Relaxed structures: P21/c Ca3WO6(010) on Fm-3m K2Se(110)

1 cell of Ca3WO6(010) on 1 of K2Se(110), with [100] along [1-10]; the film is strained by −2.1% and −4.2% in the plane and +2.3% along its normal. The learned potential PET-MAD placed the film on the substrate, for up to three pairs of terminations. DFT then relaxed up to 6 Å on each side of the interface, with the rest of the substrate held and the rest of the film rigid, and the same atoms of each slab alone.

The interface (21 Ca, 14 K, 42 O, 7 Se and 7 W atoms), relaxed in r2SCAN+rVV10:
91
Lattice="5.3996 0 0 0 7.6361 0 0 0 51.84" pbc="T T F"
K 2.695 1.771 6.788
K 2.695 5.866 6.784
Se 5.392 7.634 6.926
Se 2.693 3.818 9.383
K 5.395 1.921 9.498
K 5.396 5.715 9.502
Se 0 0 12.149
K 2.7 1.909 12.149
K 2.7 5.727 12.149
K 0 1.909 14.849
Se 2.7 3.818 14.849
K 0 5.727 14.849
Se 0 0 17.549
K 2.7 1.909 17.549
K 2.7 5.727 17.549
Se 2.709 3.82 20.123
K 0.073 2 20.203
K 5.305 5.805 20.392
K 2.97 1.431 22.381
K 1.84 4.894 23.084
Se 0.253 0.012 23.323
O 2.757 2.902 24.343
O 5.304 4.057 24.853
O 2.976 5.447 25.357
Ca 0.989 2.03 25.511
W 3.69 3.725 25.725
Ca 3.649 7.524 25.724
O 4.303 1.934 26.195
Ca 0.908 5.511 26.322
O 2.13 3.403 26.898
O 1.849 0.415 27.065
O 4.565 4.261 27.428
O 4.819 7.101 27.636
Ca 3.527 1.846 28.314
O 1.606 5.786 28.471
W 0.944 7.548 28.734
Ca 0.938 3.719 28.783
O 0.27 1.645 29.053
Ca 3.752 5.655 29.116
O 2.509 0.319 29.727
O 2.731 3.153 30.099
O 0.038 7.002 30.356
O 5.191 4.126 30.676
Ca 1.017 1.854 31.297
O 2.963 5.483 31.357
W 3.624 3.733 31.697
Ca 3.625 7.551 31.699
O 4.283 1.981 32.037
Ca 0.831 5.613 32.101
O 2.057 3.342 32.72
O 1.812 0.468 33.041
O 4.511 4.282 33.329
O 4.759 7.158 33.647
Ca 3.531 1.798 34.268
O 1.582 5.8 34.329
Ca 0.926 3.733 34.67
W 0.925 7.552 34.671
O 0.265 1.666 35.013
Ca 3.716 5.675 35.072
O 2.494 0.305 35.69
O 2.737 3.179 36.014
O 0.038 7.002 36.3
O 5.191 4.126 36.621
Ca 1.017 1.854 37.242
O 2.963 5.483 37.301
W 3.624 3.733 37.642
Ca 3.625 7.551 37.643
O 4.283 1.981 37.981
Ca 0.831 5.613 38.045
O 2.057 3.342 38.665
O 1.812 0.468 38.986
O 4.511 4.282 39.273
O 4.759 7.106 39.645
Ca 3.492 1.892 40.235
O 1.609 5.825 40.286
Ca 0.922 3.753 40.562
W 0.922 7.555 40.6
O 0.228 1.67 40.881
Ca 3.706 5.51 41.095
O 2.467 0.419 41.666
O 2.704 3.314 41.924
O 0.139 7.045 42.336
O 5.146 4.058 42.472
Ca 0.989 2.065 42.995
O 3.004 5.598 43.29
Ca 3.728 7.633 43.425
W 3.65 3.742 43.775
Ca 0.91 5.322 43.829
O 4.336 2.005 44.008
O 2.013 3.383 44.511
O 4.567 4.586 45.058

The strained slab of P21/c Ca3WO6(010) alone (21 Ca, 42 O and 7 W atoms), relaxed in r2SCAN+rVV10:
70
Lattice="5.3996 0 0 0 7.6361 0 0 0 34.56" pbc="T T F"
O 2.705 2.897 6.906
O 5.253 4.083 7.456
O 2.93 5.47 7.977
Ca 0.959 2.136 8.11
W 3.614 3.734 8.199
Ca 3.546 7.491 8.501
O 4.268 1.884 8.687
Ca 0.876 5.413 8.955
O 2.106 3.404 9.485
O 1.738 0.421 9.611
O 4.551 4.163 10.045
O 4.793 7.063 10.276
Ca 3.551 1.947 10.86
O 1.613 5.791 11.079
Ca 0.933 3.711 11.39
W 0.936 7.547 11.351
O 0.254 1.64 11.664
Ca 3.757 5.599 11.709
O 2.511 0.349 12.29
O 2.731 3.161 12.708
O 0.039 7.003 12.962
O 5.191 4.127 13.283
Ca 1.017 1.856 13.904
O 2.964 5.485 13.963
W 3.625 3.734 14.304
Ca 3.625 7.552 14.305
O 4.283 1.982 14.643
Ca 0.831 5.614 14.707
O 2.057 3.343 15.327
O 1.813 0.469 15.648
O 4.511 4.284 15.935
O 4.759 7.159 16.254
Ca 3.531 1.799 16.874
O 1.582 5.801 16.936
Ca 0.926 3.734 17.277
W 0.925 7.554 17.277
O 0.265 1.667 17.619
Ca 3.716 5.677 17.678
O 2.495 0.306 18.296
O 2.737 3.181 18.62
O 0.039 7.003 18.907
O 5.191 4.127 19.227
Ca 1.017 1.856 19.848
O 2.964 5.485 19.907
W 3.625 3.734 20.248
Ca 3.625 7.552 20.249
O 4.283 1.982 20.588
Ca 0.831 5.614 20.652
O 2.057 3.343 21.271
O 1.813 0.469 21.592
O 4.511 4.284 21.879
O 4.76 7.108 22.251
Ca 3.492 1.893 22.841
O 1.61 5.826 22.892
Ca 0.922 3.754 23.168
W 0.922 7.556 23.207
O 0.228 1.671 23.487
Ca 3.707 5.511 23.701
O 2.467 0.421 24.272
O 2.704 3.315 24.53
O 0.139 7.046 24.942
O 5.146 4.059 25.079
Ca 0.989 2.066 25.601
O 3.004 5.6 25.896
Ca 3.728 7.634 26.032
W 3.651 3.744 26.382
Ca 0.91 5.323 26.436
O 4.337 2.007 26.614
O 2.013 3.384 27.118
O 4.567 4.587 27.664

The interface (21 Ca, 14 K, 42 O, 7 Se and 7 W atoms), relaxed in r2SCAN+rVV10:
91
Lattice="5.3996 0 0 0 7.6361 0 0 0 51.2" pbc="T T F"
K 2.695 1.771 6.722
K 2.695 5.866 6.718
Se 5.392 7.634 6.86
Se 2.693 3.818 9.316
K 5.395 1.921 9.431
K 5.396 5.715 9.436
Se 0 0 12.083
K 2.7 1.909 12.083
K 2.7 5.727 12.083
K 0 1.909 14.783
Se 2.7 3.818 14.783
K 0 5.727 14.783
Se 0 0 17.483
K 2.7 1.909 17.483
K 2.7 5.727 17.483
Se 2.663 3.808 20.082
K 5.307 5.665 20.119
K 0.052 1.808 20.322
K 2.412 6.1 22.397
K 3.443 2.85 23.095
Se 5.078 7.58 23.112
O 2.581 5.106 24.745
O 2.151 1.762 24.968
O 5.217 3.109 25.213
Ca 0.512 5.311 25.434
Ca 3.187 7.212 25.475
W 0.619 1.597 25.964
O 1.018 7.394 26.146
Ca 3.173 3.533 26.207
O 4.337 1.143 26.782
O 4.128 5.838 27.167
O 1.364 2.18 27.509
O 1.601 4.966 27.712
O 3.832 3.577 28.442
Ca 0.371 7.091 28.353
W 3.16 5.337 28.742
Ca 3.23 1.516 28.779
O 2.525 7.097 29.071
Ca 0.551 3.54 29.22
O 4.724 5.707 29.812
O 4.992 0.932 30.105
O 2.282 4.78 30.388
O 2.035 1.904 30.708
Ca 3.261 7.269 31.33
O 5.207 3.262 31.389
W 0.469 1.511 31.729
Ca 0.469 5.329 31.731
Ca 3.075 3.391 32.133
O 1.127 7.395 32.069
O 4.301 1.12 32.752
O 4.056 5.882 33.073
O 1.355 2.06 33.361
O 1.603 4.936 33.679
Ca 0.376 7.212 34.3
O 3.826 3.578 34.361
Ca 3.17 1.511 34.702
W 3.169 5.33 34.703
O 2.509 7.08 35.045
Ca 0.561 3.453 35.103
O 4.739 5.719 35.722
O 4.981 0.958 36.046
O 2.282 4.78 36.332
O 2.035 1.904 36.653
O 5.207 3.262 37.333
Ca 3.261 7.269 37.274
W 0.469 1.511 37.674
Ca 0.469 5.329 37.675
O 1.127 7.395 38.013
Ca 3.075 3.391 38.077
O 4.301 1.12 38.697
O 4.056 5.882 39.018
O 1.355 2.06 39.305
O 1.636 4.931 39.566
Ca 0.374 7.169 40.232
O 3.83 3.554 40.327
Ca 3.127 1.48 40.61
W 3.173 5.308 40.676
Ca 0.596 3.487 40.951
O 2.514 7.058 41.029
O 4.745 5.648 41.723
O 4.979 1.1 41.887
O 2.162 4.744 42.18
O 1.911 1.906 42.474
Ca 3.159 7.145 43.32
W 0.388 1.45 43.538
Ca 0.362 5.353 43.942
Ca 2.985 3.419 43.965
O 1.058 7.549 44.196
O 4.114 1.414 44.3
O 0.682 3.114 44.328
O 3.705 5.397 44.488

The strained slab of P21/c Ca3WO6(010) alone (21 Ca, 42 O and 7 W atoms), relaxed in r2SCAN+rVV10:
70
Lattice="5.3996 0 0 0 7.6361 0 0 0 33.6" pbc="T T F"
O 2.629 5.277 7.032
O 2.207 1.653 7.212
O 0.272 7.542 7.215
O 5.267 3.116 7.317
Ca 0.57 5.299 7.533
Ca 3.333 7.258 7.539
W 0.542 1.579 7.984
Ca 3.176 3.525 8.194
O 4.394 1.137 9.023
O 4.176 5.916 9.322
O 1.342 1.874 9.644
O 1.592 4.993 9.778
O 3.819 3.596 10.485
Ca 0.345 7.169 10.539
W 3.166 5.349 10.827
Ca 3.21 1.538 10.901
O 2.505 7.098 11.174
Ca 0.56 3.501 11.272
O 4.708 5.715 11.928
O 4.969 0.926 12.223
O 2.277 4.776 12.486
O 2.03 1.9 12.806
Ca 3.256 7.265 13.428
O 5.202 3.258 13.487
W 0.463 1.507 13.827
Ca 0.464 5.325 13.829
Ca 3.07 3.387 14.231
O 1.122 7.392 14.167
O 4.295 1.117 14.85
O 4.051 5.879 15.171
O 1.349 2.057 15.459
O 1.598 4.932 15.777
Ca 0.37 7.208 16.398
O 3.821 3.574 16.459
Ca 3.165 1.507 16.8
W 3.164 5.327 16.801
O 2.503 7.077 17.143
Ca 0.555 3.45 17.201
O 4.733 5.716 17.82
O 4.975 0.954 18.144
O 2.277 4.776 18.43
O 2.03 1.9 18.751
O 5.202 3.258 19.431
Ca 3.256 7.265 19.372
W 0.463 1.507 19.772
Ca 0.464 5.325 19.773
O 1.122 7.392 20.111
Ca 3.07 3.387 20.175
O 4.295 1.117 20.795
O 4.051 5.879 21.116
O 1.349 2.057 21.403
O 1.631 4.927 21.664
Ca 0.368 7.166 22.33
O 3.824 3.551 22.424
Ca 3.122 1.476 22.708
W 3.168 5.305 22.774
Ca 0.59 3.483 23.049
O 2.509 7.054 23.127
O 4.74 5.644 23.821
O 4.974 1.097 23.985
O 2.157 4.74 24.278
O 1.905 1.902 24.572
Ca 3.153 7.142 25.418
W 0.382 1.446 25.636
Ca 0.356 5.349 26.04
Ca 2.98 3.415 26.063
O 1.052 7.546 26.294
O 4.109 1.411 26.398
O 0.677 3.11 26.426
O 3.7 5.394 26.586
